Relaxed point defects in Bi4Te3Se3 (R3m)

Each is one defect in a periodic cell, named by the atoms that it adds and removes. Nearby atoms may have rearranged, and its site needn't be the most stable one. Unless it was free, the lattice is the bulk crystal's, which may come from another functional.

Zr in place of one Bi atom (Bi27Se21Te21Zr, charge +1), relaxed in r2SCAN+rVV10:
70
Lattice="-8.5274 -7.3849 0 2.1319 -11.0774 0 0 -2.4616 20.3108" pbc="T T T"
Bi 2.132 -11.079 0.048
Bi 0.002 -7.39 0.048
Bi -4.257 -14.77 0.051
Bi -6.397 -11.081 0.053
Bi -2.133 -11.075 0.051
Bi -4.265 -7.384 0.05
Bi -2.128 -3.69 0.05
Te -6.406 -13.54 1.829
Te -2.137 -13.517 1.829
Te -4.289 -9.829 1.832
Te -0.012 -9.836 1.831
Te -6.411 -6.137 1.832
Te -2.142 -6.137 1.822
Te -0.009 -2.444 1.826
Se -2.158 -8.622 4.744
Se 0.014 -4.957 4.741
Se -4.237 -4.915 4.735
Se -4.255 -12.321 4.76
Se -6.383 -16.216 4.874
Se 0.17 -12.232 4.883
Se -6.569 -8.533 4.871
Bi -4.243 -14.795 6.242
Bi -6.417 -11.103 6.243
Bi -2.128 -11.075 6.245
Bi -4.277 -7.369 6.237
Bi 0 -7.419 6.227
Bi -2.107 -3.693 6.238
Zr -6.382 -18.474 6.338
Se -4.42 -17.321 8.011
Se 0.164 -9.939 8.009
Se 0.006 -2.289 8.012
Se -2.139 -13.563 8.091
Se -6.403 -13.535 8.079
Se -4.249 -9.853 8.098
Se -2.13 -6.172 8.066
Bi -6.384 -16.007 10.009
Bi -4.26 -12.311 9.961
Bi 0.001 -12.305 9.992
Bi -6.395 -8.622 10.001
Bi -2.156 -8.624 9.993
Bi 0.027 -4.956 9.983
Bi -4.243 -4.907 9.997
Te -2.145 -3.695 11.748
Te -6.411 -18.451 11.788
Te -4.266 -14.754 11.765
Te -6.409 -11.074 11.762
Te -2.145 -11.068 11.763
Te -4.258 -7.38 11.759
Te -0.016 -7.356 11.759
Te -4.248 -17.247 14.836
Te -6.381 -13.555 14.841
Te -2.12 -13.556 14.839
Te -4.249 -9.863 14.841
Te 0.014 -9.856 14.837
Te -2.114 -6.171 14.842
Te 0.014 -2.479 14.839
Bi -6.395 -16.001 16.632
Bi -2.133 -16 16.631
Bi -4.264 -12.309 16.633
Bi -0.001 -12.31 16.629
Bi -6.396 -8.615 16.63
Bi -2.134 -8.618 16.634
Bi 0.001 -4.925 16.632
Se -6.397 -18.46 18.473
Se -4.261 -14.771 18.473
Se 0 -14.769 18.473
Se -6.394 -11.075 18.474
Se -2.131 -11.077 18.471
Se -4.26 -7.384 18.474
Se 0.004 -7.385 18.472

Zr in place of one Bi atom (Bi27Se21Te21Zr, charge -1), relaxed in r2SCAN+rVV10:
70
Lattice="-8.5274 -7.3849 0 2.1319 -11.0774 0 0 -2.4616 20.3108" pbc="T T T"
Bi -6.394 -18.467 0.07
Bi -4.259 -14.772 0.071
Bi -6.393 -11.082 0.072
Bi -2.131 -11.08 0.068
Bi -4.262 -7.388 0.069
Bi 0.002 -7.389 0.071
Bi -2.128 -3.694 0.07
Te -0.015 -9.836 1.849
Te -6.408 -6.142 1.847
Te -2.143 -6.139 1.848
Te -0.013 -2.449 1.849
Te -6.404 -13.54 1.859
Te -2.136 -13.516 1.854
Te -4.29 -9.832 1.853
Se -6.41 -16.221 4.85
Se -4.236 -12.283 4.786
Se -2.175 -8.599 4.761
Se -4.23 -4.87 4.767
Se 0.034 -4.931 4.774
Se 0.146 -12.164 4.895
Se -6.576 -8.501 4.873
Bi -4.24 -14.797 6.221
Bi -6.393 -11.066 6.242
Bi -4.265 -7.365 6.23
Bi -0.006 -7.417 6.216
Bi -2.089 -3.656 6.21
Zr -6.382 -18.446 6.325
Bi -2.135 -11.054 6.28
Se -4.426 -17.321 8.005
Se 0.165 -9.922 8.015
Se -2.143 -6.17 8.031
Se 0.014 -2.234 8.015
Se -2.166 -13.56 8.073
Se -6.417 -13.504 8.061
Se -4.236 -9.817 8.102
Bi -6.362 -15.974 9.917
Bi -4.257 -12.29 9.895
Bi -0.016 -12.293 9.935
Bi -4.239 -4.882 9.91
Bi 0.028 -4.945 9.89
Bi -6.4 -8.606 9.975
Bi -2.142 -8.6 9.955
Te -6.428 -18.424 11.715
Te -4.256 -14.767 11.696
Te -6.438 -11.088 11.701
Te -2.165 -11.06 11.71
Te -4.244 -7.375 11.7
Te 0.028 -7.314 11.693
Te -2.181 -3.711 11.679
Te -4.248 -17.252 14.844
Te -6.371 -13.557 14.848
Te -2.116 -13.557 14.848
Te -4.251 -9.866 14.844
Te 0.016 -9.858 14.844
Te -2.113 -6.172 14.847
Te 0.012 -2.477 14.844
Bi -6.396 -16.006 16.645
Bi -2.131 -16.005 16.639
Bi -4.262 -12.309 16.645
Bi -0.001 -12.314 16.642
Bi -6.396 -8.618 16.641
Bi -2.132 -8.622 16.643
Bi 0.004 -4.928 16.636
Se -6.391 -18.461 18.495
Se -4.263 -14.775 18.495
Se -0.001 -14.769 18.492
Se -6.393 -11.082 18.496
Se -2.125 -11.073 18.49
Se -4.261 -7.39 18.494
Se 0 -7.387 18.489

Zr in place of one Bi atom (Bi27Se21Te21Zr, atomic moments summing to 0.7 μB), relaxed in r2SCAN+rVV10:
70
Lattice="-8.5274 -7.3849 0 2.1319 -11.0774 0 0 -2.4616 20.3108" pbc="T T T"
Bi -6.395 -18.461 0.047
Bi -4.258 -14.768 0.048
Bi -2.134 -11.072 0.047
Bi -4.266 -7.381 0.046
Bi 0.001 -7.387 0.046
Bi -2.129 -3.688 0.047
Bi -6.397 -11.077 0.05
Te -6.406 -13.536 1.831
Te -2.137 -13.511 1.83
Te -4.291 -9.825 1.831
Te -0.013 -9.833 1.83
Te -6.41 -6.137 1.83
Te -2.144 -6.134 1.822
Te -0.015 -2.442 1.831
Se -4.246 -12.311 4.784
Se -2.164 -8.615 4.766
Se 0.025 -4.953 4.77
Se -4.231 -4.9 4.766
Se -6.392 -16.231 4.873
Se 0.16 -12.206 4.896
Se -6.571 -8.526 4.885
Bi -4.238 -14.804 6.243
Bi -4.268 -7.376 6.244
Bi 0.001 -7.428 6.231
Bi -2.095 -3.682 6.236
Zr -6.383 -18.471 6.343
Bi -6.404 -11.091 6.252
Bi -2.13 -11.074 6.268
Se -4.422 -17.33 8.021
Se 0.164 -9.94 8.025
Se 0.013 -2.27 8.024
Se -2.148 -13.569 8.093
Se -6.406 -13.532 8.084
Se -4.24 -9.845 8.11
Se -2.133 -6.181 8.058
Bi -4.258 -12.311 9.936
Bi 0.03 -4.959 9.944
Bi -6.369 -16.001 9.971
Bi -0.003 -12.309 9.974
Bi -6.393 -8.623 9.995
Bi -2.145 -8.621 9.979
Bi -4.236 -4.904 9.959
Te -4.257 -14.767 11.741
Te -6.422 -11.09 11.744
Te -2.152 -11.074 11.744
Te -4.247 -7.385 11.739
Te 0.01 -7.34 11.734
Te -2.16 -3.712 11.728
Te -6.418 -18.448 11.759
Te -4.251 -17.247 14.828
Te -6.379 -13.554 14.836
Te -2.12 -13.554 14.833
Te -4.25 -9.864 14.835
Te 0.012 -9.855 14.829
Te -2.114 -6.172 14.833
Te 0.011 -2.474 14.829
Bi -6.398 -16 16.625
Bi -2.133 -16 16.622
Bi -4.265 -12.308 16.627
Bi -0.003 -12.309 16.622
Bi -6.398 -8.613 16.622
Bi -2.133 -8.616 16.626
Bi 0 -4.923 16.621
Se -6.395 -18.458 18.47
Se -4.263 -14.771 18.471
Se -0.001 -14.765 18.471
Se -6.396 -11.076 18.472
Se -2.131 -11.072 18.468
Se -4.262 -7.385 18.471
Se 0.001 -7.384 18.468

Zr in place of one Bi atom (Bi27Se21Te21Zr, charge +1), relaxed in HSE06:
70
Lattice="-8.5274 -7.3849 0 2.1319 -11.0774 0 0 -2.4616 20.3108" pbc="T T T"
Bi -4.259 -14.772 0.021
Bi -6.395 -11.078 0.024
Bi -2.13 -11.074 0.02
Bi 2.132 -11.077 0.022
Bi -4.265 -7.383 0.02
Bi 0.001 -7.388 0.018
Bi -2.129 -3.691 0.021
Te -6.407 -13.533 1.764
Te -2.142 -13.522 1.763
Te -4.278 -9.832 1.767
Te -0.012 -9.833 1.768
Te -6.408 -6.141 1.768
Te -2.143 -6.142 1.765
Te -0.012 -2.449 1.767
Se -4.254 -12.32 4.82
Se -2.155 -8.619 4.798
Se 0.013 -4.958 4.797
Se -4.236 -4.914 4.791
Se -6.381 -16.222 4.932
Se 0.176 -12.232 4.94
Se -6.573 -8.529 4.929
Bi -4.243 -14.796 6.268
Bi -6.421 -11.096 6.266
Bi -2.124 -11.072 6.268
Bi -4.277 -7.366 6.262
Bi 0.003 -7.421 6.256
Bi -2.107 -3.687 6.264
Zr -6.381 -18.474 6.38
Se -4.427 -17.325 8.016
Se 0.171 -9.946 8.013
Se 0.005 -2.279 8.015
Se -2.142 -13.562 8.104
Se -6.403 -13.532 8.093
Se -4.247 -9.854 8.111
Se -2.131 -6.173 8.077
Bi -6.383 -16.008 10.003
Bi -4.262 -12.31 9.961
Bi -0.001 -12.302 9.99
Bi -6.397 -8.623 9.996
Bi -2.162 -8.62 9.991
Bi 0.029 -4.961 9.984
Bi -4.24 -4.901 9.998
Te -4.271 -14.76 11.735
Te -6.412 -11.071 11.729
Te -2.142 -11.069 11.729
Te -4.259 -7.383 11.727
Te -0.012 -7.357 11.724
Te -2.143 -3.697 11.713
Te -6.413 -18.456 11.751
Te -4.247 -17.249 14.873
Te -6.383 -13.551 14.876
Te -2.12 -13.553 14.877
Te -4.25 -9.864 14.875
Te 0.014 -9.858 14.875
Te -2.118 -6.168 14.875
Te 0.013 -2.478 14.875
Bi -6.396 -16.002 16.64
Bi -2.134 -16.001 16.639
Bi -4.266 -12.31 16.642
Bi -0.001 -12.31 16.638
Bi -6.396 -8.618 16.637
Bi -2.134 -8.618 16.64
Bi -0.001 -4.926 16.639
Se -6.395 -18.462 18.463
Se -4.261 -14.772 18.462
Se 0.001 -14.767 18.464
Se -6.396 -11.077 18.465
Se -2.132 -11.075 18.461
Se -4.261 -7.386 18.462
Se 0.004 -7.386 18.461

Zr in place of one Bi atom (Bi27Se21Te21Zr, atomic moments summing to 0.6 μB), relaxed in HSE06:
70
Lattice="-8.5274 -7.3849 0 2.1319 -11.0774 0 0 -2.4616 20.3108" pbc="T T T"
Bi -4.261 -14.77 0.021
Bi -6.396 -11.075 0.025
Bi -2.131 -11.073 0.02
Bi 2.132 -11.075 0.023
Bi -4.266 -7.38 0.021
Bi 0 -7.385 0.018
Bi -2.13 -3.69 0.021
Te -6.409 -13.531 1.769
Te -2.143 -13.518 1.767
Te -4.283 -9.829 1.77
Te -0.014 -9.831 1.771
Te -6.41 -6.139 1.773
Te -2.145 -6.139 1.767
Te -0.016 -2.446 1.771
Se -4.245 -12.311 4.846
Se -2.163 -8.614 4.823
Se 0.025 -4.955 4.828
Se -4.23 -4.899 4.822
Se -6.393 -16.236 4.933
Se -6.571 -8.524 4.941
Se 0.166 -12.205 4.953
Bi -4.237 -14.808 6.268
Bi -6.407 -11.086 6.276
Bi -2.125 -11.075 6.291
Bi -4.268 -7.375 6.272
Bi 0.002 -7.43 6.26
Bi -2.094 -3.678 6.26
Zr -6.38 -18.471 6.383
Se -4.431 -17.334 8.024
Se 0.172 -9.948 8.024
Se 0.011 -2.261 8.027
Se -2.151 -13.569 8.102
Se -6.406 -13.528 8.095
Se -4.237 -9.845 8.119
Se -2.133 -6.179 8.065
Bi -4.257 -12.309 9.926
Bi 0.035 -4.966 9.938
Bi -6.37 -16.001 9.956
Bi -0.005 -12.304 9.965
Bi -6.396 -8.623 9.982
Bi -2.151 -8.616 9.97
Bi -4.233 -4.896 9.952
Te -6.418 -18.45 11.718
Te -4.263 -14.774 11.696
Te -6.423 -11.089 11.699
Te -2.151 -11.071 11.703
Te -4.248 -7.386 11.691
Te 0.013 -7.341 11.693
Te -2.159 -3.715 11.681
Te -4.247 -17.246 14.872
Te -6.379 -13.55 14.875
Te -2.12 -13.551 14.875
Te -4.25 -9.863 14.873
Te 0.014 -9.856 14.872
Te -2.118 -6.167 14.874
Te 0.012 -2.476 14.871
Bi -6.397 -16 16.637
Bi -2.133 -15.999 16.637
Bi -4.267 -12.307 16.64
Bi -0.002 -12.31 16.634
Bi -6.397 -8.615 16.633
Bi -2.134 -8.616 16.636
Bi -0.001 -4.924 16.634
Se -6.394 -18.46 18.465
Se -4.263 -14.77 18.466
Se 0 -14.764 18.466
Se -6.397 -11.077 18.467
Se -2.131 -11.072 18.462
Se -4.263 -7.386 18.464
Se 0.001 -7.384 18.461

Zr in place of one Bi atom (Bi27Se21Te21Zr, charge -1), relaxed in HSE06:
70
Lattice="-8.5274 -7.3849 0 2.1319 -11.0774 0 0 -2.4616 20.3108" pbc="T T T"
Bi -6.394 -18.465 0.046
Bi -4.26 -14.773 0.041
Bi -6.394 -11.077 0.044
Bi -2.129 -11.078 0.04
Bi -4.265 -7.385 0.041
Bi 0.001 -7.388 0.042
Bi -2.127 -3.693 0.043
Te -6.406 -13.533 1.789
Te -2.14 -13.521 1.787
Te -4.283 -9.834 1.79
Te -0.015 -9.835 1.791
Te -6.408 -6.143 1.792
Te -2.145 -6.142 1.79
Te -0.015 -2.45 1.793
Se -2.174 -8.596 4.824
Se -4.228 -4.868 4.827
Se 0.033 -4.935 4.835
Se -6.41 -16.23 4.913
Se -4.236 -12.285 4.85
Se -6.576 -8.5 4.934
Se 0.154 -12.163 4.952
Bi -4.238 -14.803 6.249
Bi -0.004 -7.42 6.248
Bi -2.086 -3.652 6.237
Bi -6.397 -11.063 6.268
Bi -2.129 -11.058 6.305
Bi -4.265 -7.367 6.26
Zr -6.379 -18.448 6.37
Se -4.435 -17.326 8.01
Se 0.171 -9.93 8.015
Se -2.143 -6.17 8.036
Se 0.012 -2.228 8.02
Se -2.169 -13.563 8.084
Se -6.419 -13.503 8.074
Se -4.231 -9.817 8.111
Bi -6.36 -15.974 9.902
Bi -4.257 -12.289 9.882
Bi -0.015 -12.29 9.925
Bi -2.148 -8.594 9.949
Bi 0.034 -4.952 9.881
Bi -4.236 -4.876 9.902
Bi -6.402 -8.606 9.962
Te -2.184 -3.714 11.637
Te -6.428 -18.426 11.67
Te -4.261 -14.771 11.653
Te -6.444 -11.091 11.658
Te -2.166 -11.061 11.663
Te -4.244 -7.377 11.658
Te 0.04 -7.307 11.651
Te -4.247 -17.248 14.885
Te -6.375 -13.554 14.89
Te -2.115 -13.553 14.889
Te -4.251 -9.867 14.887
Te 0.016 -9.859 14.886
Te -2.115 -6.168 14.886
Te 0.014 -2.478 14.886
Bi -6.396 -8.617 16.65
Bi 0.002 -4.929 16.648
Bi -6.397 -16.005 16.655
Bi -2.132 -16.004 16.65
Bi -4.264 -12.311 16.657
Bi -0.001 -12.315 16.653
Bi -2.132 -8.621 16.652
Se -6.391 -18.461 18.488
Se -4.264 -14.774 18.488
Se -0.001 -14.767 18.486
Se -6.395 -11.081 18.488
Se -2.126 -11.071 18.482
Se -4.262 -7.389 18.484
Se 0 -7.388 18.481

F in place of one Se atom (Bi28FSe20Te21, charge +1), relaxed in r2SCAN+rVV10:
70
Lattice="-8.5274 -7.3849 0 2.1319 -11.0774 0 0 -2.4616 20.3108" pbc="T T T"
Bi -6.37 -11.083 0.03
Bi -2.133 -11.048 0.046
Bi -4.277 -7.396 0.046
Bi -6.383 -18.44 0.115
Bi -4.264 -14.77 0.109
Bi -0.001 -7.383 0.154
Te -2.184 -13.567 1.791
Te -4.28 -9.827 1.834
Te -2.106 -6.135 1.814
Te -0.026 -2.386 1.783
Te -6.399 -13.489 1.881
Te -0.034 -9.854 1.896
Te -6.375 -6.15 1.887
Se -6.381 -16.012 4.716
Se -4.251 -12.321 4.722
Se 0 -12.336 4.72
Se -6.386 -8.633 4.718
Se -2.119 -8.629 4.719
Se -4.243 -4.939 4.72
Se 0.013 -4.923 4.712
Bi -6.391 -18.466 6.219
Bi -4.259 -14.77 6.223
Bi -6.393 -11.078 6.227
Bi -2.131 -11.08 6.224
Bi -4.26 -7.391 6.226
Bi 0.004 -7.389 6.22
Bi -2.127 -3.698 6.232
Se -4.267 -17.24 8.082
Se -6.394 -13.549 8.085
Se -2.132 -13.544 8.084
Se -4.263 -9.848 8.086
Se 0.002 -9.848 8.083
Se -2.129 -6.165 8.085
Se 0.002 -2.461 8.084
Bi -6.392 -15.998 9.965
Bi -4.264 -12.305 9.96
Bi -0.004 -12.307 9.967
Bi -6.394 -8.613 9.966
Bi -2.129 -8.613 9.962
Bi -4.263 -4.923 9.962
Bi -0.001 -4.92 9.963
Te -6.411 -18.449 11.745
Te -4.269 -14.749 11.744
Te -6.409 -11.072 11.745
Te -2.151 -11.062 11.744
Te -4.275 -7.37 11.748
Te -0.009 -7.369 11.742
Te -2.151 -3.682 11.748
Te -4.241 -17.232 14.835
Te -0.014 -9.86 14.842
Te 0.006 -2.503 14.84
Te -6.362 -13.634 14.933
Te -2.059 -13.488 14.932
Te -4.325 -9.851 14.91
Te -2.117 -6.173 14.868
Bi -6.398 -16.101 16.64
Bi -6.484 -8.577 16.628
Bi -2.12 -15.992 16.654
Bi -4.264 -12.306 16.711
Bi 0.08 -12.264 16.655
Bi -2.162 -8.616 16.653
Bi -0.001 -4.949 16.667
F -6.365 -18.485 17.742
Se -4.267 -14.785 18.52
Se 0.012 -14.768 18.505
Se -6.411 -11.056 18.524
Se -2.117 -11.077 18.529
Se -4.274 -7.367 18.502
Se -0.005 -7.401 18.506
Bi -2.131 -6.153 20.267

F in place of one Se atom (Bi28FSe20Te21, charge -1), loosely relaxed in r2SCAN+rVV10:
70
Lattice="-8.5274 -7.3849 0 2.1319 -11.0774 0 0 -2.4616 20.3108" pbc="T T T"
Bi -6.392 -18.458 0.072
Bi -4.257 -14.779 0.067
Bi -6.385 -11.07 0.063
Bi -2.133 -11.081 0.069
Bi -4.262 -7.382 0.069
Bi -0.006 -7.383 0.07
Bi -2.122 -3.697 0.072
Te -6.405 -13.52 1.831
Te -2.14 -13.524 1.846
Te -0.017 -9.831 1.846
Te -0.008 -2.446 1.848
Te -4.271 -9.823 1.851
Te -6.406 -6.142 1.859
Te -2.154 -6.139 1.867
Se 0.019 -4.936 4.64
Se -6.379 -15.964 4.658
Se -4.272 -12.319 4.673
Se 0.015 -12.323 4.718
Se -6.364 -8.666 4.781
Se -2.076 -8.601 4.801
Se -4.32 -4.897 4.789
Bi -6.321 -18.512 6.193
Bi -4.409 -14.652 6.173
Bi -2.102 -11.032 6.227
Bi -4.284 -7.433 6.197
Bi 0.228 -7.218 6.223
Bi -2.173 -3.687 6.223
Bi -6.43 -11.434 6.301
Se -2.096 -13.554 8.048
Se 0.029 -2.467 8.036
Se -4.285 -17.255 8.089
Se -4.269 -9.903 8.078
Se 0.002 -9.842 8.06
Se -2.107 -6.15 8.083
F -6.38 -13.619 9.102
Bi 0.026 -12.316 9.87
Bi -2.135 -8.651 9.878
Bi -6.387 -8.594 9.903
Bi 0.092 -5.006 9.931
Bi -4.206 -4.943 9.898
Bi -6.367 -15.953 9.965
Bi -4.315 -12.363 9.953
Te -6.404 -18.446 11.684
Te -4.234 -14.798 11.745
Te -6.389 -11.062 11.716
Te -2.156 -11.116 11.657
Te -4.261 -7.373 11.704
Te -0.033 -7.411 11.73
Te -2.079 -3.704 11.66
Te -4.248 -17.249 14.843
Te -6.382 -13.555 14.842
Te -2.109 -13.554 14.843
Te -4.243 -9.861 14.842
Te 0.011 -9.872 14.849
Te -2.116 -6.174 14.844
Te 0.014 -2.485 14.847
Bi -6.398 -16.003 16.628
Bi -2.133 -16.003 16.632
Bi -4.265 -12.31 16.628
Bi 0 -12.314 16.64
Bi -6.394 -8.618 16.632
Bi -2.133 -8.619 16.634
Bi -0.004 -4.928 16.635
Se -6.394 -18.46 18.487
Se -4.261 -14.768 18.485
Se 0.004 -14.772 18.493
Se -6.392 -11.071 18.487
Se -2.137 -11.077 18.488
Se -4.259 -7.383 18.485
Se 0.001 -7.387 18.491

F in place of one Se atom (Bi28FSe20Te21, atomic moments summing to 0.6 μB), relaxed in r2SCAN+rVV10:
70
Lattice="-8.5274 -7.3849 0 2.1319 -11.0774 0 0 -2.4616 20.3108" pbc="T T T"
Bi -6.394 -18.462 0.037
Bi -4.264 -14.771 0.04
Bi -2.129 -11.078 0.049
Bi -4.266 -7.384 0.05
Bi 0.001 -7.385 0.035
Bi -2.132 -3.693 0.045
Bi -6.396 -11.078 0.055
Te -6.41 -13.554 1.831
Te -2.144 -13.522 1.818
Te -4.274 -9.832 1.824
Te 0.01 -9.817 1.828
Te -6.434 -6.127 1.835
Te -2.145 -6.141 1.818
Te -0.017 -2.444 1.819
Se -4.255 -12.338 4.744
Se 0.031 -12.287 4.744
Se -6.403 -8.616 4.739
Se -2.118 -8.621 4.747
Se -4.268 -4.926 4.746
Se 0.023 -4.946 4.741
F -6.357 -16.018 5.638
Bi -6.385 -11.081 6.206
Bi -2.127 -11.082 6.216
Bi -4.257 -7.402 6.202
Bi -2.111 -3.69 6.177
Bi -6.377 -18.46 6.289
Bi -4.253 -14.78 6.291
Bi 0.006 -7.402 6.302
Se -2.222 -13.602 8.013
Se -2.023 -6.217 8.017
Se -0.001 -2.358 8.023
Se -4.244 -17.237 8.12
Se -6.41 -13.533 8.107
Se -0.01 -9.873 8.103
Se -4.259 -9.843 8.106
Bi -6.381 -16.001 9.932
Bi -2.126 -8.625 9.949
Bi -4.263 -12.292 9.952
Bi 0.005 -12.312 9.995
Bi -6.372 -8.619 9.957
Bi -4.258 -4.936 9.98
Bi 0.024 -4.919 9.973
Te -6.417 -18.449 11.727
Te -4.265 -14.764 11.728
Te -2.145 -11.074 11.745
Te -4.261 -7.381 11.748
Te -0.002 -7.37 11.728
Te -6.412 -11.064 11.752
Te -2.145 -3.7 11.755
Te -4.253 -17.247 14.829
Te -6.382 -13.558 14.827
Te -2.119 -13.56 14.829
Te -4.246 -9.86 14.832
Te 0.008 -9.864 14.832
Te -2.116 -6.175 14.839
Te 0.013 -2.474 14.824
Bi -6.402 -16.004 16.622
Bi -2.132 -16.004 16.622
Bi -4.267 -12.312 16.618
Bi -0.002 -12.316 16.62
Bi -6.396 -8.616 16.617
Bi -2.134 -8.62 16.629
Bi -0.001 -4.926 16.621
Se -6.393 -18.459 18.465
Se -4.261 -14.768 18.474
Se -0.002 -14.772 18.471
Se -6.389 -11.087 18.469
Se -2.143 -11.077 18.472
Se -4.262 -7.387 18.472
Se 0.003 -7.381 18.465

F in place of one Se atom (Bi28FSe20Te21, charge +1), relaxed in HSE06:
70
Lattice="-8.5274 -7.3849 0 2.1319 -11.0774 0 0 -2.4616 20.3108" pbc="T T T"
Bi -6.369 -11.076 0.007
Bi -2.139 -11.05 0.025
Bi -4.275 -7.402 0.025
Bi -4.242 -14.755 0.096
Bi -8.513 -7.392 0.107
Bi -0.031 -7.367 0.147
Te -0.024 -2.39 1.749
Te -2.184 -13.572 1.753
Te -6.403 -13.495 1.824
Te -0.028 -9.852 1.838
Te -4.282 -9.831 1.785
Te -6.377 -6.148 1.831
Te -2.113 -6.136 1.778
Se -6.383 -16.015 4.765
Se -4.254 -12.32 4.769
Se 0.003 -12.328 4.77
Se -6.385 -8.632 4.772
Se -2.119 -8.632 4.767
Se -4.244 -4.939 4.769
Se 0.014 -4.928 4.768
Bi -6.39 -18.464 6.244
Bi -4.261 -14.768 6.242
Bi -6.395 -11.076 6.25
Bi -2.133 -11.081 6.246
Bi -4.258 -7.39 6.248
Bi 0.003 -7.391 6.243
Bi -2.128 -3.693 6.249
Se -4.267 -17.242 8.088
Se -6.394 -13.55 8.091
Se -2.132 -13.546 8.093
Se -4.263 -9.847 8.095
Se 0 -9.846 8.091
Se -2.13 -6.165 8.092
Se 0.002 -2.461 8.093
Bi -6.394 -15.999 9.956
Bi -4.262 -12.304 9.953
Bi -0.001 -12.303 9.959
Bi -6.395 -8.611 9.958
Bi -2.13 -8.611 9.956
Bi -4.262 -4.923 9.956
Bi 0.002 -4.922 9.955
Te -6.409 -18.45 11.712
Te -4.272 -14.755 11.703
Te -6.409 -11.068 11.708
Te -2.148 -11.064 11.71
Te -4.275 -7.372 11.712
Te -0.01 -7.371 11.709
Te -2.145 -3.682 11.704
Te -4.232 -17.222 14.862
Te -0.018 -9.856 14.868
Te -4.328 -9.846 14.943
Te -2.119 -6.174 14.906
Te 0.008 -2.504 14.874
Te -6.367 -13.639 14.969
Te -2.054 -13.484 14.966
Bi -6.396 -16.096 16.634
Bi 0.072 -12.267 16.649
Bi -6.475 -8.58 16.621
Bi -2.117 -15.99 16.666
Bi -4.264 -12.305 16.718
Bi -2.161 -8.616 16.664
Bi -0.005 -4.951 16.676
F -6.363 -18.486 17.733
Se -4.267 -14.777 18.512
Se 0.008 -14.773 18.499
Se -6.405 -11.058 18.514
Se -2.123 -11.085 18.522
Se -4.265 -7.367 18.494
Se -0.007 -7.395 18.501
Bi -2.13 -6.153 20.243

F in place of one Se atom (Bi28FSe20Te21, atomic moments summing to 0.6 μB), relaxed in HSE06:
70
Lattice="-8.5274 -7.3849 0 2.1319 -11.0774 0 0 -2.4616 20.3108" pbc="T T T"
Bi -6.373 -11.075 0.012
Bi -2.13 -11.053 0.023
Bi -4.273 -7.397 0.022
Bi -6.377 -18.439 0.093
Bi -4.263 -14.773 0.092
Bi -0.019 -7.378 0.159
Te -2.182 -13.567 1.747
Te -0.026 -2.389 1.742
Te -6.403 -13.503 1.835
Te -4.277 -9.831 1.786
Te -6.384 -6.15 1.837
Te -2.118 -6.133 1.777
Te -0.03 -9.861 1.851
Se -6.385 -16.018 4.774
Se -4.251 -12.315 4.781
Se 0.006 -12.325 4.772
Se -6.381 -8.623 4.778
Se -2.118 -8.624 4.775
Se -4.245 -4.934 4.777
Se 0.012 -4.931 4.77
Bi -6.391 -18.467 6.244
Bi -4.259 -14.773 6.245
Bi -6.393 -11.079 6.246
Bi -2.127 -11.082 6.243
Bi 0.001 -7.391 6.243
Bi -2.127 -3.697 6.248
Bi -4.258 -7.389 6.251
Se -4.263 -17.233 8.086
Se -6.394 -13.545 8.086
Se -2.131 -13.548 8.088
Se -0.003 -9.852 8.093
Se -4.267 -9.847 8.092
Se -2.125 -6.166 8.092
Se -0.004 -2.468 8.092
Bi -6.392 -16 9.943
Bi -4.261 -12.303 9.937
Bi 0.001 -12.305 9.942
Bi -6.392 -8.612 9.94
Bi -2.129 -8.612 9.945
Bi -4.262 -4.921 9.943
Bi 0.004 -4.922 9.939
Te -6.414 -18.451 11.709
Te -4.273 -14.755 11.706
Te -6.408 -11.068 11.707
Te -2.155 -11.074 11.709
Te -4.284 -7.376 11.709
Te -0.014 -7.375 11.71
Te -2.145 -3.686 11.704
Te -4.234 -17.22 14.872
Te -0.008 -9.851 14.874
Te -2.119 -6.17 14.91
Te 0.006 -2.498 14.879
Te -6.363 -13.628 14.977
Te -2.058 -13.488 14.972
Te -4.323 -9.854 14.95
Bi -6.397 -16.095 16.647
Bi -6.476 -8.578 16.625
Bi -2.121 -15.991 16.671
Bi -4.263 -12.309 16.72
Bi 0.074 -12.265 16.656
Bi -2.162 -8.616 16.667
Bi -0.004 -4.952 16.68
F -6.364 -18.483 17.706
Se -4.263 -14.786 18.515
Se 0.011 -14.763 18.497
Se -6.415 -11.059 18.518
Se -2.12 -11.075 18.522
Se -4.272 -7.372 18.495
Se 0.001 -7.398 18.5
Bi -2.129 -6.149 20.254
